Relaxed crystal structures

Ba2CaRuSb3 (Pmmm), relaxed in r2SCAN:
{"group": "Pmmm", "cell": {"a": 4.244, "b": 4.886, "c": 10.291}, "sites": [["Ba", "2q", 0, 0, 0.3218], ["Ca", "1b", 0.5, 0, 0], ["Ru", "1e", 0, 0.5, 0], ["Sb", "1h", 0.5, 0.5, 0.5], ["Sb", "2t", 0.5, 0.5, 0.1744]]}

Ba2CaRuSb3 (Cmce), relaxed in r2SCAN:
{"group": "Cmce", "cell": {"a": 20.494, "b": 7.065, "c": 13.73}, "sites": [["Ba", "16g", 0.1727, 0.3094, 0.1304], ["Ca", "8f", 0, 0.2061, 0.3496], ["Ru", "8d", 0.0682, 0, 0], ["Sb", "16g", 0.3499, 0.3131, 0.1167], ["Sb", "8f", 0, 0.2567, 0.0899]]}

Ba2CaRuSb3 (P3m1), relaxed in r2SCAN:
{"group": "P3m1", "cell": {"a": 5.409, "c": 107.854}, "sites": [["Ru", "1b", "1/3", "2/3", 0], ["Ru", "3d", 0.8333, 0.1667, 0.001], ["Ru", "1a", 0, 0, 0.02], ["Ru", "3d", 0.4992, 0.5008, 0.0198], ["Ru", "3d", 0.4996, 0.5004, 0.981], ["Sb", "1a", 0, 0, 0.9793], ["Sb", "1b", "1/3", "2/3", 0.0407], ["Ca", "1c", "2/3", "1/3", 0.0435], ["Sb", "1b", "1/3", "2/3", 0.9594], ["Ca", "1c", "2/3", "1/3", 0.9562], ["Ba", "1a", 0, 0, 0.0627], ["Ca", "1a", 0, 0, 0.1213], ["Ca", "1a", 0, 0, 0.1765], ["Ba", "1a", 0, 0, 0.2355], ["Ca", "1a", 0, 0, 0.2945], ["Ba", "1a", 0, 0, 0.3535], ["Ca", "1a", 0, 0, 0.4125], ["Ca", "1a", 0, 0, 0.4681], ["Ba", "1a", 0, 0, 0.527], ["Ca", "1a", 0, 0, 0.5861], ["Ba", "1a", 0, 0, 0.6451], ["Ca", "1a", 0, 0, 0.7041], ["Ba", "1a", 0, 0, 0.7631], ["Ca", "1a", 0, 0, 0.8221], ["Ca", "1a", 0, 0, 0.8772], ["Ba", "1a", 0, 0, 0.9358], ["Ba", "1b", "1/3", "2/3", 0.0934], ["Sb", "1c", "2/3", "1/3", 0.0759], ["Sb", "1c", "2/3", "1/3", 0.1084], ["Ba", "1c", "2/3", "1/3", 0.1486], ["Sb", "1b", "1/3", "2/3", 0.135], ["Sb", "1b", "1/3", "2/3", 0.1629], ["Ba", "1b", "1/3", "2/3", 0.204], ["Sb", "1c", "2/3", "1/3", 0.1904], ["Sb", "1c", "2/3", "1/3", 0.2181], ["Ba", "1c", "2/3", "1/3", 0.267], ["Sb", "1b", "1/3", "2/3", 0.253], ["Sb", "1b", "1/3", "2/3", 0.2807], ["Ba", "1b", "1/3", "2/3", 0.3221], ["Sb", "1c", "2/3", "1/3", 0.3084], ["Sb", "1c", "2/3", "1/3", 0.3361], ["Ba", "1c", "2/3", "1/3", 0.385], ["Sb", "1b", "1/3", "2/3", 0.371], ["Sb", "1b", "1/3", "2/3", 0.3987], ["Ba", "1b", "1/3", "2/3", 0.4403], ["Sb", "1c", "2/3", "1/3", 0.4263], ["Sb", "1c", "2/3", "1/3", 0.4543], ["Ba", "1c", "2/3", "1/3", 0.4956], ["Sb", "1b", "1/3", "2/3", 0.4819], ["Sb", "1b", "1/3", "2/3", 0.5096], ["Ba", "1b", "1/3", "2/3", 0.5585], ["Sb", "1c", "2/3", "1/3", 0.5445], ["Sb", "1c", "2/3", "1/3", 0.5722], ["Ba", "1c", "2/3", "1/3", 0.6136], ["Sb", "1b", "1/3", "2/3", 0.5999], ["Sb", "1b", "1/3", "2/3", 0.6276], ["Ba", "1b", "1/3", "2/3", 0.6765], ["Sb", "1c", "2/3", "1/3", 0.6625], ["Sb", "1c", "2/3", "1/3", 0.6902], ["Ba", "1c", "2/3", "1/3", 0.7316], ["Sb", "1b", "1/3", "2/3", 0.7179], ["Sb", "1b", "1/3", "2/3", 0.7456], ["Ba", "1b", "1/3", "2/3", 0.7946], ["Sb", "1c", "2/3", "1/3", 0.7805], ["Sb", "1c", "2/3", "1/3", 0.8082], ["Ba", "1c", "2/3", "1/3", 0.85], ["Sb", "1b", "1/3", "2/3", 0.8357], ["Sb", "1b", "1/3", "2/3", 0.8635], ["Ba", "1b", "1/3", "2/3", 0.9053], ["Sb", "1c", "2/3", "1/3", 0.8901], ["Sb", "1c", "2/3", "1/3", 0.9233]]}

Ba2CaRuSb3 (Cmcm), relaxed in r2SCAN:
{"group": "Cmcm", "cell": {"a": 17.73, "b": 8.543, "c": 6.219}, "sites": [["Ba", "8g", 0.1812, 0.2465, 0.25], ["Ca", "4c", 0, 0.6343, 0.25], ["Ru", "4a", 0, 0, 0], ["Sb", "4c", 0, 0.2699, 0.25], ["Sb", "8g", 0.1195, 0.8811, 0.25]]}

Ba2CaRuSb3 (P-1), relaxed in r2SCAN:
{"group": "P-1", "cell": {"a": 8.902, "b": 9.034, "c": 24.042, "alpha": 95.41, "beta": 77.16, "gamma": 90.01}, "sites": [["Ru", "2i", 0.1234, 0.8799, 0], ["Ru", "2i", 0.6291, 0.8708, -0.0008], ["Ru", "2i", 0.1268, 0.3739, -0.0006], ["Ru", "2i", 0.6208, 0.3759, 0.9991], ["Sb", "2i", 0.8399, 0.8881, 0.059], ["Sb", "2i", 0.3378, 0.3914, 0.0592], ["Sb", "2i", 0.3443, 0.8906, 0.0547], ["Sb", "2i", 0.8406, 0.3854, 0.0536], ["Ba", "2i", 0.032, 0.1744, 0.1239], ["Ba", "2i", 0.5354, 0.1397, 0.1224], ["Ba", "2i", 0.5701, 0.6355, 0.1236], ["Ba", "2i", 0.0705, 0.6766, 0.1227], ["Sb", "2i", 0.8417, 0.5574, 0.2482], ["Sb", "2i", 0.6081, 0.3371, 0.2444], ["Sb", "2i", 0.1074, 0.0341, 0.2445], ["Sb", "2i", 0.3409, 0.8158, 0.2488], ["Ca", "2i", 0.7176, 0.9056, 0.2551], ["Ca", "2i", 0.2165, 0.4714, 0.2551], ["Ba", "2i", 0.845, 0.2675, 0.347], ["Ba", "2i", 0.3452, 0.1555, 0.3468], ["Ba", "2i", 0.4996, 0.6062, 0.3669], ["Ba", "2i", -0.0007, 0.8267, 0.3671], ["Sb", "2i", 0.6206, 0.9562, 0.3887], ["Sb", "2i", 0.1207, 0.4876, 0.3887], ["Ca", "2i", 0.6869, 0.0659, 0.5068], ["Ca", "2i", 0.187, 0.4376, 0.5068], ["Sb", "2i", 0.04, 0.1313, 0.4676], ["Sb", "2i", 0.5399, 0.3524, 0.4677]]}

Ba2CaRuSb3 (P1), relaxed in r2SCAN:
{"group": "P1", "cell": {"a": 8.909, "b": 8.913, "c": 23.43, "alpha": 84.6, "beta": 86.39, "gamma": 90.06}, "sites": [["Ru", "1a", 0.25, 0, 0], ["Ru", "1a", 0.752, -0.0059, 0.0001], ["Ru", "1a", 0.2525, 0.4939, 0.0009], ["Ru", "1a", 0.7503, 0.4997, 0.0006], ["Ru", "1a", 0.0045, 0.2468, -0.0005], ["Ru", "1a", -0.0013, 0.7473, 0.0012], ["Ru", "1a", 0.4985, 0.2479, 0.0015], ["Ru", "1a", 0.5049, 0.745, -0.0005], ["Sb", "1a", 0.9912, 0.9835, 0.0604], ["Sb", "1a", 0.4911, 0.9811, 0.0567], ["Sb", "1a", 0.9915, 0.4818, 0.0572], ["Sb", "1a", 0.4916, 0.4827, 0.0612], ["Sb", "1a", 0.2642, 0.2638, 0.942], ["Sb", "1a", 0.7578, 0.2634, 0.9439], ["Sb", "1a", 0.2584, 0.7581, 0.9438], ["Sb", "1a", 0.7637, 0.7593, 0.9419], ["Ca", "1a", 0.2342, 0.2237, 0.0999], ["Ca", "1a", 0.7346, 0.2214, 0.0974], ["Ca", "1a", 0.2351, 0.7228, 0.0965], ["Ca", "1a", 0.7365, 0.7232, 0.0992], ["Sb", "1a", 0.083, 0.5564, 0.2189], ["Sb", "1a", 0.8533, 0.3268, 0.219], ["Sb", "1a", 0.353, 0.0612, 0.2205], ["Sb", "1a", 0.5828, 0.832, 0.22], ["Ba", "1a", 0.9671, 0.9409, 0.2243], ["Ba", "1a", 0.4671, 0.4446, 0.2243], ["Ba", "1a", 0.1155, 0.2505, 0.3345], ["Ba", "1a", 0.6158, 0.0807, 0.335], ["Ba", "1a", 0.7843, 0.5763, 0.3329], ["Ba", "1a", 0.284, 0.7554, 0.3333], ["Sb", "1a", 0.9411, 0.9017, 0.3744], ["Sb", "1a", 0.441, 0.4096, 0.3744], ["Sb", "1a", 0.419, 0.8895, 0.4581], ["Sb", "1a", 0.9187, 0.3805, 0.4576], ["Ba", "1a", 0.5805, 0.2107, 0.4966], ["Ba", "1a", 0.0807, 0.0404, 0.4965], ["Ba", "1a", 0.2411, 0.5452, 0.4932], ["Ba", "1a", 0.7413, 0.7073, 0.4933], ["Ca", "1a", 0.3935, 0.8358, 0.6039], ["Ca", "1a", 0.8941, 0.3617, 0.6037], ["Sb", "1a", 0.511, 0.4707, 0.6029], ["Sb", "1a", 0.2762, 0.2416, 0.6048], ["Sb", "1a", 0.7769, 0.9554, 0.6052], ["Sb", "1a", 1.0115, 0.7276, 0.6029], ["Ba", "1a", 0.5587, 0.1415, 0.7092], ["Ba", "1a", 0.0592, 1.0045, 0.7102], ["Ca", "1a", 0.2013, 0.4958, 0.7016], ["Ca", "1a", 0.7009, 0.6532, 0.7014], ["Sb", "1a", 0.367, 0.779, 0.7438], ["Sb", "1a", 0.8662, 0.349, 0.7432], ["Sb", "1a", 0.7984, 0.8162, 0.8078], ["Sb", "1a", 0.297, 0.2758, 0.8073], ["Ba", "1a", 1.018, 0.0421, 0.8755], ["Ba", "1a", 0.516, 0.0127, 0.8736], ["Ba", "1a", 0.5252, 0.5352, 0.8602], ["Ba", "1a", 0.0242, 0.528, 0.8599]]}

Ba2CaRuSb3 (P-1), relaxed in r2SCAN:
{"group": "P-1", "cell": {"a": 8.822, "b": 8.795, "c": 24.175, "alpha": 84.7, "beta": 88, "gamma": 89.82}, "sites": [["Ru", "2i", 0.8743, 0.1266, 0], ["Ru", "2i", 0.3755, 0.1264, -0.0017], ["Ru", "2i", 0.8754, 0.6233, 0.0002], ["Ru", "2i", 0.3742, 0.624, 0.0022], ["Sb", "2i", 0.8828, 0.3915, 0.9444], ["Sb", "2i", 0.3776, 0.3952, 0.9429], ["Sb", "2i", 0.8779, 0.8864, 0.9445], ["Sb", "2i", 0.3825, 0.8839, 0.9464], ["Ba", "2i", 0.6321, 0.168, 0.8767], ["Ba", "2i", 0.1339, 0.1421, 0.8785], ["Ba", "2i", 0.1386, 0.6642, 0.8608], ["Ba", "2i", 0.6384, 0.6578, 0.8618], ["Sb", "2i", 0.4062, 0.9469, 0.8075], ["Sb", "2i", 0.9074, 0.3997, 0.809], ["Sb", "2i", 0.9705, 0.8986, 0.7462], ["Sb", "2i", 0.4719, 0.4759, 0.7465], ["Ba", "2i", 0.162, 0.2601, 0.7159], ["Ba", "2i", 0.6602, 0.1281, 0.7142], ["Ca", "2i", 0.805, 0.613, 0.7059], ["Ca", "2i", 0.3057, 0.7822, 0.7054], ["Ca", "2i", 0.9858, 0.9561, 0.6184], ["Ca", "2i", 0.4852, 0.4839, 0.6185], ["Sb", "2i", 0.1117, 0.5965, 0.6038], ["Sb", "2i", 0.8707, 0.3605, 0.6068], ["Sb", "2i", 0.3696, 0.0855, 0.6062], ["Sb", "2i", 0.6109, 0.8509, 0.6038], ["Ba", "2i", 0.1742, 0.3251, 0.5016], ["Ba", "2i", 0.6744, 0.1746, 0.5018]]}

Ba8Ca4Ru4Sb13 (P-1), relaxed in r2SCAN:
{"group": "P-1", "cell": {"a": 8.927, "b": 8.937, "c": 23.957, "alpha": 84.65, "beta": 87.02, "gamma": 90.07}, "sites": [["Ru", "2i", 0.8741, 0.1256, 0.0003], ["Ru", "2i", 0.3752, 0.1257, -0.001], ["Ru", "2i", 0.8751, 0.6243, -0.0003], ["Ru", "2i", 0.3747, 0.625, 0.0008], ["Sb", "2i", 0.8843, 0.3899, 0.9455], ["Sb", "2i", 0.3811, 0.392, 0.9448], ["Sb", "2i", 0.8812, 0.8873, 0.9455], ["Sb", "2i", 0.3843, 0.886, 0.946], ["Ba", "2i", 0.6378, 0.1656, 0.8786], ["Ba", "2i", 0.1383, 0.1443, 0.8781], ["Ba", "2i", 0.1443, 0.6585, 0.8664], ["Ba", "2i", 0.6455, 0.6582, 0.8663], ["Sb", "2i", 0.4083, 0.9359, 0.8178], ["Sb", "2i", 0.9084, 0.4042, 0.8175], ["Sb", "2i", 0.9586, 0.901, 0.7603], ["Sb", "2i", 0.4588, 0.4682, 0.7602], ["Ba", "2i", 0.1531, 0.2635, 0.7178], ["Ba", "2i", 0.6539, 0.1275, 0.7181], ["Ca", "2i", 0.7963, 0.6177, 0.7126], ["Ca", "2i", 0.296, 0.7747, 0.7126], ["Ca", "2i", 0.9837, 0.9495, 0.6249], ["Ca", "2i", 0.4839, 0.4873, 0.6249], ["Sb", "2i", 0.1027, 0.5937, 0.6165], ["Sb", "2i", 0.8679, 0.3694, 0.6188], ["Sb", "2i", 0.3686, 0.0709, 0.6193], ["Sb", "2i", 0.6024, 0.8477, 0.6163], ["Ba", "2i", 0.1634, 0.3358, 0.5025], ["Ba", "2i", 0.6642, 0.1637, 0.5024], ["Sb", "1b", 0, 0, 0.5], ["Sb", "1h", 0.5, 0.5, 0.5]]}

Ba2CaRuSb3 (P-1), relaxed in r2SCAN:
{"group": "P-1", "cell": {"a": 9.342, "b": 9.345, "c": 28.173, "alpha": 98.67, "beta": 83.9, "gamma": 90.28}, "sites": [["Ru", "2i", 0.9429, 0.6528, 0.0092], ["Ru", "2i", 0.1498, 0.0491, -0.0094], ["Ru", "2i", 0.3466, 0.4411, 0.9929], ["Ru", "2i", 0.5503, 0.8525, 0.0097], ["Ru", "2i", 0.7551, 0.253, -0.0017], ["Sb", "2i", 0.7294, 0.7798, 0.0666], ["Sb", "2i", 0.9528, 0.1854, 0.0521], ["Sb", "2i", 0.135, 0.553, 0.0539], ["Sb", "2i", 0.3236, 0.9913, 0.0502], ["Sb", "2i", 0.5214, 0.3676, 0.0492], ["Ca", "2i", 0.0325, 0.8868, 0.095], ["Ca", "2i", 0.4071, 0.6864, 0.0936], ["Ca", "2i", 0.6226, 0.1046, 0.086], ["Ca", "2i", 0.8047, 0.4889, 0.1028], ["Sb", "2i", 0.7217, 0.2725, 0.1857], ["Sb", "2i", 0.5083, 0.5064, 0.1907], ["Sb", "2i", -0.0091, 0.728, 0.1944], ["Sb", "2i", 0.2304, 0.9288, 0.1836], ["Ba", "2i", 0.6282, 0.8748, 0.1966], ["Ba", "2i", 0.1406, 0.3497, 0.1698], ["Ba", "2i", 0.9383, 0.0557, 0.279], ["Ba", "2i", 0.4275, 0.2528, 0.2795], ["Ba", "2i", 0.2628, 0.7286, 0.2815], ["Ba", "2i", 0.768, 0.5667, 0.2815], ["Sb", "2i", 0.5807, 0.9366, 0.3162], ["Sb", "2i", 0.0831, 0.4, 0.3056], ["Sb", "2i", 0.0427, 0.9391, 0.3831], ["Sb", "2i", 0.5412, 0.4564, 0.3834], ["Ba", "2i", 0.3561, 0.1299, 0.4117], ["Ba", "2i", 0.8557, 0.2886, 0.4094], ["Ba", "2i", 0.6988, 0.7989, 0.4134], ["Ba", "2i", 0.1977, 0.6207, 0.4115], ["Ca", "1b", 0, 0, 0.5], ["Ca", "1h", 0.5, 0.5, 0.5], ["Sb", "2i", 0.1115, 0.3888, 0.5005], ["Sb", "2i", 0.3873, 0.8871, 0.4993]]}

Ba2CaRuSb3 (P21/m), relaxed in r2SCAN:
{"group": "P2_1/m", "cell": {"a": 13.32, "b": 4.691, "c": 23.701, "beta": 103.51}, "sites": [["Ba", "2e", 0.0274, 0.25, 0.3743], ["Ba", "2e", 0.1394, 0.25, 0.041], ["Ba", "2e", 0.3658, 0.25, 0.3746], ["Ba", "2e", 0.3759, 0.25, 0.8105], ["Ba", "2e", 0.6995, 0.25, 0.3683], ["Ba", "2e", 0.7212, 0.25, 0.8002], ["Ca", "2e", 0.0376, 0.25, 0.773], ["Ca", "2e", 0.5745, 0.25, 0.9628], ["Ca", "2e", 0.8334, 0.25, 0.106], ["Ru", "2e", 0.2491, 0.25, 0.4984], ["Ru", "2e", 0.5825, 0.25, 0.4981], ["Ru", "2e", 0.916, 0.25, 0.4976], ["Sb", "2e", 0.1065, 0.25, 0.556], ["Sb", "2e", 0.3262, 0.25, 0.9542], ["Sb", "2e", 0.4061, 0.25, 0.129], ["Sb", "2e", 0.4396, 0.25, 0.5561], ["Sb", "2e", 0.4739, 0.25, 0.2537], ["Sb", "2e", 0.7727, 0.25, 0.5532], ["Sb", "2e", 0.8225, 0.25, 0.2442], ["Sb", "2e", 0.8256, 0.25, 0.6799], ["Sb", "2e", 0.9872, 0.25, 0.8955]]}
